Relaxed surfaces of TaVO5 (Pnma)

Miller indices refer to the conventional cell with roughly a = 11.9 Å, b = 5.5 Å, c = 6.9 Å. A slab's termination, or an adsorbate's site, needn't be the most stable one. Unless it was free, the lattice is the bulk crystal's, which may come from another functional.

A (010) slab (40 O, 8 Ta and 8 V atoms), relaxed in r2SCAN with the first 22 atoms held:
56
Lattice="6.9745 0 0 0 11.8946 0 0 0 25.9999" pbc="T T F"
Ta 1.097 0.698 11.612
O 0.192 2.434 11.612
V 6.766 4.111 11.612
O 1.235 5.032 11.612
Ta 2.39 6.645 11.612
O 3.296 8.381 11.612
V 3.695 10.058 11.612
O 2.252 10.979 11.612
O 0 0 13
O 2.385 1.471 13.003
O 5.872 4.476 12.997
O 3.487 5.947 13
O 1.102 7.418 13.003
O 4.589 10.424 12.997
O 4.723 0.915 14.387
V 3.279 1.836 14.387
O 3.679 3.514 14.387
Ta 4.584 5.25 14.387
O 5.739 6.863 14.387
V 0.208 7.783 14.387
O 6.783 9.461 14.387
Ta 5.877 11.197 14.387
O 6.481 11.342 7.244
O 1.183 7.688 7.565
O 2.236 1.359 7.726
O 5.771 6.411 8.266
O 3.836 3.579 8.367
O 4.62 0.736 8.827
V 3.254 1.811 8.832
V 0.155 7.648 8.758
Ta 5.942 11.16 8.866
Ta 4.654 5.117 9.008
O 6.444 9.208 9.011
O 0.175 0.062 10.111
O 5.882 4.334 10.14
O 3.521 5.931 10.174
O 1.075 7.193 10.195
O 4.465 10.371 10.186
O 2.444 1.644 10.369
O 5.928 4.3 15.625
O 0.037 0.017 15.822
O 0.97 7.472 15.82
O 4.569 10.652 15.807
O 2.399 1.612 15.862
O 3.665 5.887 15.889
Ta 1.169 0.828 16.991
O 2.96 8.633 16.975
O 1.138 5.199 17.147
Ta 2.448 6.684 17.124
V 6.744 4.132 17.159
V 3.643 10.192 17.24
O 0.348 2.363 17.631
O 2.283 11.426 17.734
O 5.735 4.602 18.267
O 4.667 10.143 18.436
O 2.959 6.511 18.756

A (010) slab (40 O, 8 Ta and 8 V atoms), relaxed in r2SCAN with the first 22 atoms held:
56
Lattice="6.9745 0 0 0 11.8946 0 0 0 25.9999" pbc="T T F"
Ta 1.097 0.698 10.362
O 0.192 2.434 10.362
V 6.766 4.111 10.362
O 1.235 5.032 10.362
Ta 2.39 6.645 10.362
O 3.296 8.381 10.362
V 3.695 10.058 10.362
O 2.252 10.979 10.362
O 0 0 11.75
O 5.872 4.476 11.747
O 3.487 5.947 11.75
O 4.589 10.424 11.747
O 2.385 1.471 11.752
O 1.102 7.418 11.752
O 4.723 0.915 13.137
V 3.279 1.836 13.137
O 3.679 3.514 13.137
Ta 4.584 5.25 13.137
O 5.739 6.863 13.137
V 0.208 7.783 13.137
O 6.783 9.461 13.137
Ta 5.877 11.197 13.137
O 6.396 11.303 5.991
O 1.175 7.717 6.317
O 2.271 1.327 6.487
O 5.771 6.42 7.016
O 3.83 3.589 7.119
V 0.155 7.653 7.515
O 4.641 0.767 7.637
V 3.263 1.82 7.599
Ta 5.928 11.155 7.639
Ta 4.658 5.122 7.759
O 6.449 9.206 7.801
O 0.192 0.058 8.853
O 5.889 4.335 8.885
O 3.531 5.934 8.932
O 1.087 7.187 8.944
O 4.451 10.37 8.923
O 2.438 1.654 9.129
O 5.925 4.295 14.371
O 0.045 0.014 14.566
O 2.403 1.614 14.615
O 3.678 5.89 14.645
O 0.964 7.473 14.576
O 4.574 10.657 14.556
Ta 1.171 0.827 15.74
O 2.961 8.637 15.7
V 6.75 4.129 15.9
O 1.154 5.181 15.861
Ta 2.44 6.688 15.86
V 3.642 10.19 15.986
O 0.343 2.36 16.38
O 2.283 11.424 16.485
O 5.757 4.622 17.012
O 4.662 10.127 17.183
O 2.909 6.538 17.507

A (010) slab with H added as an adsorbate (1 H, 40 O, 8 Ta and 8 V atoms, net moment 1 μB), relaxed in r2SCAN with the first 17 atoms held:
57
Lattice="6.9745 0 0 0 11.8946 0 0 0 25.9999" pbc="T T F"
O 6.396 11.303 5.992
O 1.175 7.717 6.318
O 2.271 1.327 6.487
O 5.771 6.42 7.016
O 3.83 3.589 7.12
V 0.155 7.653 7.515
O 4.641 0.767 7.638
V 3.263 1.82 7.6
Ta 5.928 11.155 7.639
Ta 4.658 5.122 7.76
O 6.449 9.206 7.802
O 0.192 0.058 8.854
O 5.889 4.335 8.886
O 3.531 5.934 8.933
O 1.087 7.187 8.945
O 4.451 10.37 8.924
O 2.438 1.654 9.129
Ta 1.177 0.705 10.315
O 1.334 4.864 10.347
O 3.245 8.339 10.339
V 3.663 10.015 10.328
V 6.825 4.055 10.378
Ta 2.318 6.647 10.375
O 2.246 10.962 10.407
O 0.077 2.393 10.479
O 2.359 1.517 11.732
O 5.938 4.614 11.684
O 3.501 5.971 11.749
O 4.629 10.415 11.698
O 0.035 11.872 11.724
O 1.098 7.347 11.767
O 4.911 1.053 13.03
V 3.422 1.909 12.966
Ta 5.815 11.217 13.034
O 3.717 3.635 13.056
Ta 4.66 5.259 13.118
O 5.683 7.001 13.081
V 0.168 7.828 13.131
O 6.805 9.497 13.14
O 6.003 4.452 14.416
O 2.478 1.608 14.478
O 4.469 10.699 14.488
O 0.042 11.871 14.516
O 3.675 6.019 14.643
O 0.955 7.43 14.591
Ta 1.226 0.869 15.557
Ta 2.409 6.752 15.743
O 2.954 8.642 15.746
V 6.822 4.157 15.926
V 3.617 10.261 15.937
O 1.26 5.217 15.991
O 0.361 2.404 16.246
O 2.281 11.462 16.414
O 5.838 4.582 17.079
O 4.66 10.234 17.126
O 2.921 6.654 17.563
H 3.456 7.299 18.035

A (010) slab with H added as an adsorbate (1 H, 40 O, 8 Ta and 8 V atoms, net moment 1 μB), relaxed in r2SCAN with the first 17 atoms held:
57
Lattice="6.9745 0 0 0 11.8946 0 0 0 25.9999" pbc="T T F"
O 6.396 11.303 5.992
O 1.175 7.717 6.318
O 2.271 1.327 6.487
O 5.771 6.42 7.016
O 3.83 3.589 7.12
V 0.155 7.653 7.515
O 4.641 0.767 7.638
V 3.263 1.82 7.6
Ta 5.928 11.155 7.639
Ta 4.658 5.122 7.76
O 6.449 9.206 7.802
O 0.192 0.058 8.854
O 5.889 4.335 8.886
O 3.531 5.934 8.933
O 1.087 7.187 8.945
O 4.451 10.37 8.924
O 2.438 1.654 9.129
Ta 1.198 0.672 10.311
V 3.671 9.997 10.327
V 6.832 4.026 10.381
O 1.327 4.9 10.39
Ta 2.281 6.655 10.355
O 3.289 8.311 10.35
O 2.226 10.89 10.352
O 0.178 2.37 10.513
O 5.91 4.477 11.724
O 4.624 10.457 11.692
O 0.078 11.832 11.721
O 2.481 1.335 11.757
O 3.473 5.977 11.792
O 1.155 7.361 11.811
O 5.01 1.092 13.023
V 3.478 1.841 12.993
O 3.633 3.552 12.963
Ta 5.85 11.171 13.034
Ta 4.585 5.233 13.061
O 5.782 6.81 13.082
V 0.196 7.765 13.19
O 6.74 9.426 13.162
H 6.521 3.504 13.58
O 6.046 3.956 14.293
O 2.603 1.477 14.516
O 4.531 10.744 14.462
O 0.129 11.82 14.498
O 3.932 5.769 14.75
O 0.938 7.383 14.657
O 1.445 4.871 15.484
O 3.206 8.497 15.531
Ta 1.355 0.687 15.591
Ta 2.513 6.65 15.704
V 0.103 3.925 15.869
V 3.749 10.108 15.893
O 0.555 2.213 16.371
O 2.361 11.241 16.41
O 6.211 4.635 16.963
O 4.822 10.076 17.045
O 2.56 6.51 17.413

A (010) slab with H added as an adsorbate (1 H, 40 O, 8 Ta and 8 V atoms, net moment 1 μB), relaxed in r2SCAN with the first 17 atoms held:
57
Lattice="6.9745 0 0 0 11.8946 0 0 0 25.9999" pbc="T T F"
O 6.396 11.303 5.992
O 1.175 7.717 6.318
O 2.271 1.327 6.487
O 5.771 6.42 7.016
O 3.83 3.589 7.12
V 0.155 7.653 7.515
O 4.641 0.767 7.638
V 3.263 1.82 7.6
Ta 5.928 11.155 7.639
Ta 4.658 5.122 7.76
O 6.449 9.206 7.802
O 0.192 0.058 8.854
O 5.889 4.335 8.886
O 3.531 5.934 8.933
O 1.087 7.187 8.945
O 4.451 10.37 8.924
O 2.438 1.654 9.129
Ta 1.173 0.71 10.322
O 1.352 4.855 10.332
O 3.242 8.347 10.323
V 3.68 10.016 10.339
V 6.837 4.056 10.372
Ta 2.311 6.655 10.367
O 0.056 2.39 10.463
O 2.28 10.996 10.455
O 2.329 1.615 11.702
O 5.983 4.628 11.698
O 3.532 5.968 11.725
O 1.098 7.371 11.728
O 4.683 10.356 11.695
O 0.042 11.877 11.757
V 3.402 1.928 12.949
O 4.827 0.975 13.011
O 3.826 3.626 13.092
Ta 4.682 5.299 13.09
O 5.724 7.01 13.118
V 0.223 7.837 13.145
Ta 5.823 11.192 13.058
O 6.854 9.521 13.228
O 2.394 1.668 14.429
O 6.042 4.564 14.497
O 1.082 7.393 14.506
O 4.42 10.623 14.492
O 6.917 0.071 14.569
O 3.592 6.049 14.551
Ta 1.178 0.959 15.562
Ta 2.533 6.756 15.848
V 6.8 4.283 16.018
O 2.871 8.656 15.978
V 3.578 10.298 15.972
O 1.168 5.418 16.221
O 0.395 2.538 16.269
O 2.257 11.545 16.377
O 5.722 4.601 17.148
O 4.641 10.388 17.131
O 3.561 6.301 17.332
H 4.303 5.691 17.499

A (010) slab (40 O, 8 Ta and 8 V atoms), relaxed in r2SCAN with the first 17 atoms held:
56
Lattice="6.9745 0 0 0 11.8946 0 0 0 25.9999" pbc="T T F"
O 6.396 11.303 5.992
O 1.175 7.717 6.318
O 2.271 1.327 6.487
O 5.771 6.42 7.016
O 3.83 3.589 7.12
V 0.155 7.653 7.515
O 4.641 0.767 7.638
V 3.263 1.82 7.6
Ta 5.928 11.155 7.639
Ta 4.658 5.122 7.76
O 6.449 9.206 7.802
O 0.192 0.058 8.854
O 5.889 4.335 8.886
O 3.531 5.934 8.933
O 1.087 7.187 8.945
O 4.451 10.37 8.924
O 2.438 1.654 9.129
Ta 1.17 0.692 10.301
O 3.286 8.338 10.341
V 3.644 10.022 10.316
O 2.196 10.912 10.348
V 6.814 4.051 10.381
O 1.288 4.919 10.386
Ta 2.34 6.648 10.397
O 0.144 2.396 10.491
O 5.868 4.535 11.642
O 0.027 0 11.697
O 3.484 5.944 11.739
O 4.572 10.505 11.685
O 2.458 1.375 11.766
O 1.18 7.407 11.852
O 4.933 1.18 12.944
O 3.566 3.621 12.916
O 5.688 6.923 12.948
V 3.436 1.945 12.976
Ta 5.796 11.231 13.019
V 0.126 7.842 13.13
O 6.697 9.512 13.085
Ta 4.651 5.272 13.185
O 5.896 4.25 14.297
O 0.09 0.025 14.425
O 2.614 1.59 14.498
O 4.499 10.856 14.457
O 3.772 5.963 14.673
O 0.724 7.517 14.663
O 2.982 8.668 15.394
Ta 1.277 0.836 15.525
O 1.302 5.061 15.487
Ta 2.335 6.785 15.675
V 6.892 4.089 15.765
V 3.607 10.215 15.845
O 0.437 2.346 16.225
O 2.258 11.394 16.384
O 6.065 4.692 16.956
O 4.626 10.058 17.031
O 2.481 6.752 17.383
